Relaxed point defects in CdPbP14 (Pnma)

Each is one defect in a periodic cell, named by the atoms that it adds and removes. Nearby atoms may have rearranged, and its site needn't be the most stable one. Unless it was free, the lattice is the bulk crystal's, which may come from another functional.

One interstitial H atom (Cd4HP56Pb4, charge +1), relaxed in r2SCAN:
65
Lattice="0 9.8681 0 0 0 11.089 13.2725 0 0" pbc="T T T"
Cd 10.853 7.411 0.023
P 7.698 5.729 0.971
Pb 2.34 6.937 0.994
P 7.7 9.106 0.975
P 7.813 2.482 1.16
H 2.01 9.328 1.277
P 1.778 0.821 1.601
P 1.776 4.327 1.611
P 8.905 7.415 1.698
P 12.855 0.798 1.756
P 12.87 4.163 1.79
P 12.923 7.353 1.776
P 8.995 0.775 1.912
P 8.991 4.191 1.907
P 5.848 5.766 2.331
P 5.845 9.078 2.33
P 5.985 2.484 2.451
P 12.554 2.467 3.166
P 12.46 5.773 3.24
P 12.526 9.01 3.171
P 2.37 0.796 3.724
P 2.331 4.159 3.725
P 6.268 7.423 3.713
P 6.317 0.777 3.815
P 6.315 4.197 3.815
P 2.32 7.358 3.81
P 8.475 0.495 4.01
P 8.473 4.475 4.007
P 1.139 2.464 4.468
Pb 8.935 7.405 4.498
P 1.097 9.045 4.519
P 1.047 5.739 4.598
Cd 9.052 2.487 5.542
Cd 4.301 7.415 5.498
P 12.256 0.769 6.545
Pb 4.431 2.497 6.542
P 12.269 4.177 6.526
P 12.149 7.427 6.739
P 4.863 5.429 7.044
P 4.851 9.406 7.05
P 11.038 2.482 7.197
P 7.02 5.709 7.239
P 7.01 9.127 7.24
P 7.083 2.483 7.34
P 10.953 5.713 7.446
P 10.937 9.118 7.471
P 0.816 0.822 7.92
P 0.826 4.143 7.9
P 0.69 7.433 8.054
P 7.35 7.421 8.605
P 7.488 0.825 8.725
P 7.497 4.142 8.721
P 4.349 5.711 9.147
P 4.331 9.125 9.152
P 0.346 2.495 9.273
P 4.458 2.491 9.333
P 0.332 5.705 9.387
P 0.322 9.144 9.418
P 11.444 5.43 9.553
P 11.434 9.407 9.578
P 5.523 7.422 9.898
Pb 10.91 2.49 9.989
P 5.636 0.793 10.083
P 5.651 4.178 10.08
Cd 2.431 2.586 10.844

One interstitial H atom (Cd4HP56Pb4, charge -1), loosely relaxed in r2SCAN:
65
Lattice="0 9.8681 0 0 0 11.089 13.2725 0 0" pbc="T T T"
Cd 10.796 7.404 0.103
Pb 2.331 7.398 1.042
P 7.681 9.16 1.003
P 7.634 5.743 1.066
P 7.78 2.504 1.248
H 5.706 0.705 1.406
P 1.848 0.475 1.491
P 1.855 4.436 1.493
P 12.963 0.741 1.689
P 12.97 4.164 1.685
P 8.841 7.441 1.758
P 12.902 7.389 1.78
P 8.983 4.216 1.944
P 8.993 0.803 1.972
P 5.793 9.323 2.172
P 5.868 5.793 2.528
P 5.999 2.518 2.586
P 12.624 2.457 3.048
P 12.488 5.732 3.164
P 12.494 9.045 3.174
P 2.368 0.752 3.591
P 2.366 4.164 3.595
P 2.277 7.389 3.819
P 6.325 7.438 3.846
P 6.293 0.765 3.888
P 6.391 4.218 3.953
P 8.456 0.468 4.051
P 8.555 4.483 4.076
P 1.179 2.457 4.339
P 1.061 5.701 4.524
P 1.071 9.085 4.528
Pb 8.894 7.348 4.58
Cd 4.311 7.359 5.418
Cd 9.02 2.447 5.566
Pb 4.37 2.495 6.47
P 12.166 0.768 6.565
P 12.161 4.154 6.568
P 12.051 7.395 6.754
P 4.767 5.397 7.022
P 4.746 9.371 6.96
P 6.926 5.67 7.24
P 6.901 9.091 7.179
P 7 2.474 7.311
P 10.956 2.459 7.282
P 10.865 5.689 7.509
P 10.867 9.104 7.505
P 0.738 0.808 7.92
P 0.737 4.123 7.922
P 0.605 7.398 8.044
P 7.233 7.404 8.577
P 7.374 0.79 8.666
P 7.379 4.109 8.737
P 4.215 9.1 9.047
P 4.24 5.68 9.114
P 0.321 2.466 9.306
P 4.311 2.468 9.28
P 0.269 5.689 9.408
P 0.269 9.112 9.407
P 11.385 5.423 9.608
P 11.385 9.378 9.604
P 5.396 7.41 9.854
P 5.504 0.763 9.97
Pb 10.918 2.461 10.081
P 5.512 4.134 10.069
Cd 2.394 2.452 10.998

One interstitial H atom (Cd4HP56Pb4, atomic moments summing to 0.5 μB), loosely relaxed in r2SCAN:
65
Lattice="0 9.8681 0 0 0 11.089 13.2725 0 0" pbc="T T T"
Cd 10.848 7.406 0.063
P 7.671 5.751 1.024
Pb 2.266 7.37 1.008
P 7.734 9.149 0.988
P 7.815 2.501 1.202
H 5.232 0.258 1.414
P 1.824 0.472 1.487
P 1.827 4.437 1.501
P 12.939 0.745 1.694
P 12.941 4.165 1.701
P 8.888 7.433 1.737
P 12.879 7.388 1.8
P 8.997 4.217 1.929
P 9.023 0.811 1.954
P 5.923 9.185 2.301
P 5.852 5.78 2.42
P 6.008 2.515 2.52
P 12.617 2.456 3.065
P 12.471 5.732 3.185
P 12.476 9.05 3.184
P 2.359 0.75 3.583
P 2.357 4.169 3.599
P 2.26 7.391 3.809
P 6.33 0.807 3.875
P 6.344 4.222 3.884
P 6.277 7.359 3.858
P 8.483 0.498 4.044
P 8.509 4.479 4.041
P 1.181 2.456 4.346
P 1.053 5.703 4.535
P 1.06 9.088 4.527
Pb 8.936 7.373 4.556
Cd 4.218 7.394 5.483
Cd 9.021 2.487 5.597
Pb 4.317 2.516 6.543
P 12.179 0.774 6.555
P 12.184 4.158 6.556
P 12.065 7.403 6.74
P 4.762 9.4 7.007
P 4.771 5.429 7.057
P 6.932 5.702 7.245
P 6.919 9.115 7.199
P 6.985 2.498 7.316
P 10.975 2.468 7.275
P 10.882 5.694 7.488
P 10.879 9.108 7.49
P 0.761 0.812 7.901
P 0.765 4.129 7.906
P 0.623 7.404 8.027
P 7.254 7.426 8.592
P 7.4 0.823 8.673
P 7.398 4.136 8.73
P 4.236 9.13 9.101
P 4.25 5.712 9.153
P 0.348 2.471 9.286
P 4.332 2.497 9.338
P 0.291 5.695 9.39
P 0.292 9.118 9.39
P 11.406 5.422 9.587
P 11.407 9.388 9.588
P 5.424 7.436 9.88
P 5.544 0.798 10.007
Pb 10.956 2.467 10.073
P 5.548 4.171 10.082
Cd 2.375 2.458 11.016
